Relaxed structures from a DFT study of the etch step *NH + HCl(g) → Cl (on 1 Zr) + *NH-H (HCl splitting its H-Cl bond; once the site has reacted with 1 HCl) on bare ZrN(100)

They can include metastable forms and reference structures, such as a clean host or a free molecule. Learned potentials proposed many of the starting structures, and made any amorphous part.

A slab (ClHN52Zr52), relaxed in r2SCAN+rVV10 with the first 52 atoms held:
106
Lattice="11.6696 0 0 0 11.6696 0 0 0 22.5" pbc="T T F"
N 0 0 6
Zr 2.244 0.449 6
N 4.488 0.898 6
Zr 6.732 1.347 6
N 8.977 1.795 6
Zr 11.221 2.244 6
N 1.795 2.693 6
Zr 4.04 3.142 6
N 6.284 3.591 6
Zr 8.528 4.04 6
N 10.772 4.488 6
Zr 1.347 4.937 6
N 3.591 5.386 6
Zr 5.835 5.835 6
N 8.079 6.284 6
Zr 10.323 6.732 6
N 0.898 7.181 6
Zr 3.142 7.63 6
N 5.386 8.079 6
Zr 7.63 8.528 6
N 9.874 8.977 6
Zr 0.449 9.425 6
N 2.693 9.874 6
Zr 4.937 10.323 6
N 7.181 10.772 6
Zr 9.425 11.221 6
Zr 0 0 8.289
N 2.244 0.449 8.289
Zr 4.488 0.898 8.289
N 6.732 1.347 8.289
Zr 8.977 1.795 8.289
N 11.221 2.244 8.289
Zr 1.795 2.693 8.289
N 4.04 3.142 8.289
Zr 6.284 3.591 8.289
N 8.528 4.04 8.289
Zr 10.772 4.488 8.289
N 1.347 4.937 8.289
Zr 3.591 5.386 8.289
N 5.835 5.835 8.289
Zr 8.079 6.284 8.289
N 10.323 6.732 8.289
Zr 0.898 7.181 8.289
N 3.142 7.63 8.289
Zr 5.386 8.079 8.289
N 7.63 8.528 8.289
Zr 9.874 8.977 8.289
N 0.449 9.425 8.289
Zr 2.693 9.874 8.289
N 4.937 10.323 8.289
Zr 7.181 10.772 8.289
N 9.425 11.221 8.289
Zr 2.243 0.443 10.582
N 4.49 0.903 10.597
Zr 6.733 1.349 10.573
N 8.974 1.799 10.597
Zr 11.221 2.236 10.587
N 1.794 2.702 10.6
Zr 4.039 3.142 10.572
N 6.282 3.593 10.601
Zr 8.525 4.041 10.573
N 10.772 4.488 10.605
Zr 1.345 4.956 10.574
N 3.593 5.386 10.606
Zr 5.834 5.836 10.57
N 8.086 6.284 10.605
Zr 10.339 6.74 10.572
N 0.894 7.182 10.649
Zr 3.122 7.625 10.572
N 5.381 8.08 10.602
Zr 7.641 8.53 10.586
N 9.88 8.978 10.603
Zr 0.452 9.414 10.593
N 2.69 9.867 10.603
Zr 4.927 10.325 10.587
N 7.177 10.774 10.594
Zr 9.43 11.222 10.583
N 0.004 11.661 10.6
Zr 11.653 0.1 12.769
Zr 4.488 0.911 12.771
Zr 8.964 1.798 12.772
Zr 1.802 2.709 12.77
Zr 6.284 3.591 12.772
Zr 10.758 4.468 12.776
Zr 3.611 5.384 12.774
Zr 8.071 6.274 12.771
Zr 5.408 8.075 12.771
Zr 9.779 8.967 12.771
Zr 2.786 9.895 12.77
Zr 7.164 10.78 12.771
N 2.244 0.452 12.919
N 6.73 1.354 12.916
N 11.214 2.257 12.94
N 4.047 3.143 12.914
N 8.52 4.042 12.915
N 1.352 4.929 12.907
N 5.835 5.829 12.916
N 10.312 6.732 12.859
Zr 0.918 7.064 12.929
N 3.151 7.633 12.859
N 7.626 8.522 12.94
N 4.943 10.326 12.937
N 9.426 11.225 12.919
N 0.439 9.471 12.981
H 0.481 9.252 13.991
Cl 0.835 7.454 15.445

A slab (ClHN52Zr52), relaxed in r2SCAN+rVV10 with the first 52 atoms held:
106
Lattice="11.6696 0 0 0 11.6696 0 0 0 25" pbc="T T F"
N 0 0 6
Zr 2.244 0.449 6
N 4.488 0.898 6
Zr 6.732 1.347 6
N 8.977 1.795 6
Zr 11.221 2.244 6
N 1.795 2.693 6
Zr 4.04 3.142 6
N 6.284 3.591 6
Zr 8.528 4.04 6
N 10.772 4.488 6
Zr 1.347 4.937 6
N 3.591 5.386 6
Zr 5.835 5.835 6
N 8.079 6.284 6
Zr 10.323 6.732 6
N 0.898 7.181 6
Zr 3.142 7.63 6
N 5.386 8.079 6
Zr 7.63 8.528 6
N 9.874 8.977 6
Zr 0.449 9.425 6
N 2.693 9.874 6
Zr 4.937 10.323 6
N 7.181 10.772 6
Zr 9.425 11.221 6
Zr 0 0 8.289
N 2.244 0.449 8.289
Zr 4.488 0.898 8.289
N 6.732 1.347 8.289
Zr 8.977 1.795 8.289
N 11.221 2.244 8.289
Zr 1.795 2.693 8.289
N 4.04 3.142 8.289
Zr 6.284 3.591 8.289
N 8.528 4.04 8.289
Zr 10.772 4.488 8.289
N 1.347 4.937 8.289
Zr 3.591 5.386 8.289
N 5.835 5.835 8.289
Zr 8.079 6.284 8.289
N 10.323 6.732 8.289
Zr 0.898 7.181 8.289
N 3.142 7.63 8.289
Zr 5.386 8.079 8.289
N 7.63 8.528 8.289
Zr 9.874 8.977 8.289
N 0.449 9.425 8.289
Zr 2.693 9.874 8.289
N 4.937 10.323 8.289
Zr 7.181 10.772 8.289
N 9.425 11.221 8.289
Zr 2.243 0.442 10.582
N 4.489 0.903 10.596
Zr 6.733 1.348 10.572
N 8.973 1.799 10.597
Zr 11.221 2.234 10.588
N 1.794 2.702 10.599
Zr 4.039 3.142 10.572
N 6.282 3.593 10.602
Zr 8.525 4.041 10.572
N 10.772 4.488 10.606
Zr 1.345 4.957 10.574
N 3.592 5.386 10.607
Zr 5.834 5.836 10.57
N 8.086 6.283 10.605
Zr 10.338 6.74 10.572
N 0.894 7.182 10.649
Zr 3.122 7.625 10.572
N 5.38 8.08 10.601
Zr 7.641 8.53 10.587
N 9.881 8.979 10.602
Zr 0.451 9.414 10.594
N 2.69 9.866 10.602
Zr 4.927 10.325 10.587
N 7.177 10.774 10.593
Zr 9.431 11.222 10.582
N 0.004 11.66 10.598
Zr 11.654 0.1 12.768
Zr 4.487 0.91 12.77
Zr 8.964 1.797 12.771
Zr 1.802 2.708 12.769
Zr 6.284 3.591 12.772
Zr 10.758 4.467 12.777
Zr 3.612 5.384 12.775
Zr 8.071 6.274 12.77
Zr 5.409 8.075 12.77
Zr 9.777 8.968 12.77
Zr 2.786 9.896 12.77
Zr 7.164 10.78 12.77
N 2.244 0.452 12.92
N 6.73 1.355 12.915
N 11.214 2.258 12.943
N 4.047 3.143 12.914
N 8.519 4.041 12.914
N 1.353 4.929 12.906
N 5.834 5.828 12.915
N 10.313 6.731 12.858
Zr 0.917 7.064 12.929
N 3.151 7.632 12.857
N 7.625 8.522 12.942
N 4.943 10.326 12.939
N 9.424 11.224 12.918
N 0.439 9.47 12.982
H 0.481 9.253 13.992
Cl 0.843 7.452 15.445

A slab (Cl2H2N52Zr52), relaxed in r2SCAN+rVV10 with the first 52 atoms held:
108
Lattice="11.6696 0 0 0 11.6696 0 0 0 25" pbc="T T F"
N 0 0 6
Zr 2.244 0.449 6
N 4.488 0.898 6
Zr 6.732 1.347 6
N 8.977 1.795 6
Zr 11.221 2.244 6
N 1.795 2.693 6
Zr 4.04 3.142 6
N 6.284 3.591 6
Zr 8.528 4.04 6
N 10.772 4.488 6
Zr 1.347 4.937 6
N 3.591 5.386 6
Zr 5.835 5.835 6
N 8.079 6.284 6
Zr 10.323 6.732 6
N 0.898 7.181 6
Zr 3.142 7.63 6
N 5.386 8.079 6
Zr 7.63 8.528 6
N 9.874 8.977 6
Zr 0.449 9.425 6
N 2.693 9.874 6
Zr 4.937 10.323 6
N 7.181 10.772 6
Zr 9.425 11.221 6
Zr 0 0 8.289
N 2.244 0.449 8.289
Zr 4.488 0.898 8.289
N 6.732 1.347 8.289
Zr 8.977 1.795 8.289
N 11.221 2.244 8.289
Zr 1.795 2.693 8.289
N 4.04 3.142 8.289
Zr 6.284 3.591 8.289
N 8.528 4.04 8.289
Zr 10.772 4.488 8.289
N 1.347 4.937 8.289
Zr 3.591 5.386 8.289
N 5.835 5.835 8.289
Zr 8.079 6.284 8.289
N 10.323 6.732 8.289
Zr 0.898 7.181 8.289
N 3.142 7.63 8.289
Zr 5.386 8.079 8.289
N 7.63 8.528 8.289
Zr 9.874 8.977 8.289
N 0.449 9.425 8.289
Zr 2.693 9.874 8.289
N 4.937 10.323 8.289
Zr 7.181 10.772 8.289
N 9.425 11.221 8.289
Zr 2.247 0.43 10.578
N 4.489 0.9 10.602
Zr 6.733 1.348 10.572
N 8.973 1.798 10.596
Zr 11.22 2.233 10.587
N 1.795 2.695 10.602
Zr 4.039 3.141 10.57
N 6.281 3.592 10.601
Zr 8.525 4.041 10.571
N 10.771 4.486 10.6
Zr 1.343 4.959 10.583
N 3.59 5.391 10.607
Zr 5.831 5.835 10.571
N 8.081 6.282 10.602
Zr 10.334 6.741 10.579
N 0.893 7.185 10.613
Zr 3.122 7.639 10.581
N 5.382 8.079 10.604
Zr 7.641 8.529 10.587
N 9.883 8.981 10.599
Zr 0.459 9.419 10.599
N 2.691 9.869 10.614
Zr 4.917 10.321 10.583
N 7.173 10.771 10.596
Zr 9.433 11.221 10.581
N 0.008 11.662 10.6
Zr 11.652 0.1 12.767
Zr 4.49 0.914 12.771
Zr 8.964 1.796 12.77
Zr 1.801 2.714 12.769
Zr 6.283 3.592 12.771
Zr 10.761 4.467 12.773
Zr 3.604 5.381 12.774
Zr 8.073 6.273 12.77
Zr 5.408 8.071 12.775
Zr 9.773 8.963 12.767
Zr 7.164 10.779 12.769
N 2.241 0.458 12.887
N 6.73 1.355 12.914
N 11.215 2.254 12.939
N 4.046 3.143 12.913
N 8.518 4.039 12.913
N 1.353 4.921 12.914
N 5.834 5.827 12.914
N 10.312 6.731 12.887
Zr 0.91 7.073 12.851
N 3.15 7.624 12.865
N 7.621 8.522 12.941
Zr 2.799 9.894 12.853
N 4.953 10.331 12.913
N 9.425 11.223 12.919
N 0.427 9.44 13.009
H 0.482 9.402 14.035
Cl 0.946 7.224 15.562
H 1.854 8.484 15.627
Cl 2.673 9.811 15.56

A slab (Cl2H2N52Zr52), relaxed in r2SCAN+rVV10 with the first 52 atoms held:
108
Lattice="11.6696 0 0 0 11.6696 0 0 0 25" pbc="T T F"
N 0 0 6
Zr 2.244 0.449 6
N 4.488 0.898 6
Zr 6.732 1.347 6
N 8.977 1.795 6
Zr 11.221 2.244 6
N 1.795 2.693 6
Zr 4.04 3.142 6
N 6.284 3.591 6
Zr 8.528 4.04 6
N 10.772 4.488 6
Zr 1.347 4.937 6
N 3.591 5.386 6
Zr 5.835 5.835 6
N 8.079 6.284 6
Zr 10.323 6.732 6
N 0.898 7.181 6
Zr 3.142 7.63 6
N 5.386 8.079 6
Zr 7.63 8.528 6
N 9.874 8.977 6
Zr 0.449 9.425 6
N 2.693 9.874 6
Zr 4.937 10.323 6
N 7.181 10.772 6
Zr 9.425 11.221 6
Zr 0 0 8.289
N 2.244 0.449 8.289
Zr 4.488 0.898 8.289
N 6.732 1.347 8.289
Zr 8.977 1.795 8.289
N 11.221 2.244 8.289
Zr 1.795 2.693 8.289
N 4.04 3.142 8.289
Zr 6.284 3.591 8.289
N 8.528 4.04 8.289
Zr 10.772 4.488 8.289
N 1.347 4.937 8.289
Zr 3.591 5.386 8.289
N 5.835 5.835 8.289
Zr 8.079 6.284 8.289
N 10.323 6.732 8.289
Zr 0.898 7.181 8.289
N 3.142 7.63 8.289
Zr 5.386 8.079 8.289
N 7.63 8.528 8.289
Zr 9.874 8.977 8.289
N 0.449 9.425 8.289
Zr 2.693 9.874 8.289
N 4.937 10.323 8.289
Zr 7.181 10.772 8.289
N 9.425 11.221 8.289
Zr 2.235 0.446 10.582
N 4.486 0.903 10.599
Zr 6.734 1.348 10.57
N 8.975 1.797 10.602
Zr 11.224 2.232 10.597
N 1.797 2.697 10.598
Zr 4.038 3.144 10.573
N 6.284 3.591 10.602
Zr 8.529 4.039 10.573
N 10.771 4.486 10.601
Zr 1.343 4.948 10.585
N 3.591 5.386 10.604
Zr 5.834 5.835 10.571
N 8.084 6.281 10.601
Zr 10.335 6.737 10.577
N 0.893 7.185 10.649
Zr 3.126 7.624 10.578
N 5.38 8.078 10.596
Zr 7.636 8.529 10.586
N 9.88 8.98 10.602
Zr 0.45 9.421 10.565
N 2.688 9.869 10.602
Zr 4.93 10.325 10.586
N 7.183 10.776 10.594
Zr 9.438 11.226 10.582
N 0.005 11.66 10.623
Zr 11.657 0.097 12.829
Zr 4.492 0.913 12.769
Zr 8.967 1.798 12.776
Zr 1.799 2.714 12.775
Zr 6.284 3.592 12.773
Zr 10.762 4.464 12.778
Zr 3.607 5.383 12.776
Zr 8.072 6.272 12.769
Zr 5.41 8.074 12.769
Zr 9.762 8.964 12.763
Zr 2.803 9.896 12.763
Zr 7.158 10.778 12.769
N 2.251 0.447 12.897
N 6.733 1.356 12.914
N 4.049 3.143 12.916
N 8.518 4.04 12.916
N 1.352 4.938 12.942
N 5.834 5.826 12.916
N 10.316 6.737 12.876
Zr 0.913 7.073 12.879
N 3.145 7.636 12.876
N 7.622 8.521 12.945
N 0.442 9.457 12.856
N 4.945 10.329 12.944
N 9.422 11.217 12.895
N 11.212 2.256 12.96
H 0.476 9.275 13.865
Cl 0.763 7.858 15.515
H 0.388 9.736 15.713
Cl 0.118 11.09 15.706
